Relaxed point defects in Mo3Zn3N (Fd-3m)

Each is one defect in a periodic cell, named by the atoms that it adds and removes. Nearby atoms may have rearranged, and its site needn't be the most stable one. Unless it was free, the lattice is the bulk crystal's, which may come from another functional.

One interstitial Cl atom (ClMo48N16Zn48), relaxed in r2SCAN with the lattice free:
113
Lattice="-0.0052 0.0052 -11.3113 11.3113 0.0052 0.0052 -0.0052 -11.3113 0.0052" pbc="T T T"
N 8.358 -8.588 -11.205
N 0.105 -5.535 -11.21
Zn 0.476 -8.964 -10.866
Zn 8.01 -5.182 -10.856
Zn 6.121 -3.293 -10.874
Zn 2.391 -10.879 -10.827
Mo 9.897 -7.068 -10.638
Mo 4.255 -1.426 -10.569
Mo 4.907 -9.915 -9.907
Mo 9.222 -9.933 -9.881
Mo 7.031 -7.716 -9.878
Mo 1.45 -6.399 -9.886
Mo 3.602 -4.241 -9.916
Mo 10.544 -4.203 -9.878
Mo 1.432 -2.084 -9.912
Mo 7.07 -0.773 -9.916
Mo 4.251 -7.075 -9.264
Mo 9.904 -1.423 -9.264
Zn 0.462 -10.86 -8.956
Zn 2.372 -8.95 -8.956
Zn 6.121 -5.199 -8.968
Zn 8.028 -3.293 -8.968
Zn 0.001 -8.489 -8.509
N 5.654 -8.488 -8.5
N 2.855 -5.651 -8.508
Zn 8.493 -5.664 -8.516
N 0.005 -2.831 -8.505
Zn 5.664 -2.835 -8.51
Zn 2.835 -0.007 -8.49
N 8.479 -0.027 -8.508
Zn 8.943 -8.034 -8.043
Zn 10.862 -6.115 -8.043
Zn 3.302 -2.373 -8.048
Zn 5.202 -0.473 -8.048
Mo 7.061 -9.915 -7.754
Mo 1.432 -4.238 -7.759
Mo 9.889 -10.583 -7.108
Mo 4.267 -9.254 -7.114
Mo 2.1 -7.066 -7.114
Mo 6.417 -7.075 -7.098
Mo 4.255 -4.894 -7.101
Mo 9.904 -3.589 -7.098
Mo 0.771 -1.444 -7.119
Mo 7.723 -1.426 -7.101
Mo 1.42 -9.908 -6.446
Mo 7.07 -4.241 -6.448
Zn 8.94 -6.111 -6.155
Zn 10.853 -8.025 -6.129
Zn 5.202 -2.373 -6.148
Zn 3.294 -0.466 -6.141
N 2.886 -8.529 -5.732
Zn 8.469 -8.481 -5.68
N 5.662 -5.651 -5.701
Zn -0.002 -5.646 -5.685
Zn 2.835 -2.815 -5.681
N 8.479 -2.834 -5.701
N 0.046 -0.063 -5.737
Zn 5.644 -0.007 -5.681
Zn 7.98 -10.879 -5.237
Zn 6.11 -8.95 -5.218
Zn 2.396 -5.157 -5.242
Zn 0.467 -3.287 -5.223
Mo 4.267 -7.066 -4.947
Mo 9.894 -1.439 -4.947
Mo 10.404 -10.078 -4.436
Mo 1.595 -7.581 -4.441
Mo 3.6 -9.908 -4.266
Mo 7.039 -6.399 -4.296
Mo 4.913 -4.238 -4.278
Mo 9.227 -4.211 -4.296
Mo 7.066 -2.084 -4.278
Mo 1.425 -0.777 -4.271
Mo 9.791 -6.963 -3.58
Mo 4.273 -1.444 -3.618
Zn 6.11 -10.86 -3.308
Zn 8.019 -8.964 -3.322
Zn 0.481 -5.196 -3.327
Zn 2.377 -3.287 -3.313
Cl 0.201 -8.69 -3.048
N 8.363 -5.535 -2.951
Zn 0.006 -2.84 -2.852
N 5.659 -2.831 -2.851
N 2.891 -0.063 -2.892
Zn 5.663 -8.489 -2.847
Zn 2.839 -5.646 -2.845
Zn 8.474 -0.011 -2.845
Zn 3.288 -8.03 -2.388
Zn 5.202 -6.12 -2.397
Zn 8.948 -2.374 -2.397
Zn 10.858 -0.46 -2.388
Mo 7.036 -4.208 -2.079
Mo 1.595 -10.083 -1.939
Mo 4.267 -10.589 -1.424
Mo 7.797 -7.073 -1.432
N 9.891 -7.063 -1.421
Mo 9.902 -4.969 -1.432
Mo 4.257 -3.594 -1.439
Mo 2.106 -1.444 -1.429
Mo 6.422 -1.428 -1.439
Mo 9.791 -9.222 -1.321
Mo 0.739 -6.968 -1.326
Mo 7.039 -9.938 -0.757
Mo 1.455 -4.216 -0.762
Zn 5.202 -8.039 -0.478
Zn 3.314 -6.117 -0.475
Zn 10.868 -2.374 -0.478
Zn 8.945 -0.486 -0.475
Zn 2.839 -8.486 -0.004
Zn 5.675 -5.67 -0.028
N 2.86 -2.839 -0.014
Zn 8.498 -2.847 -0.028
Zn 0.003 -0.016 -0.009
N 5.667 -0.032 -0.014
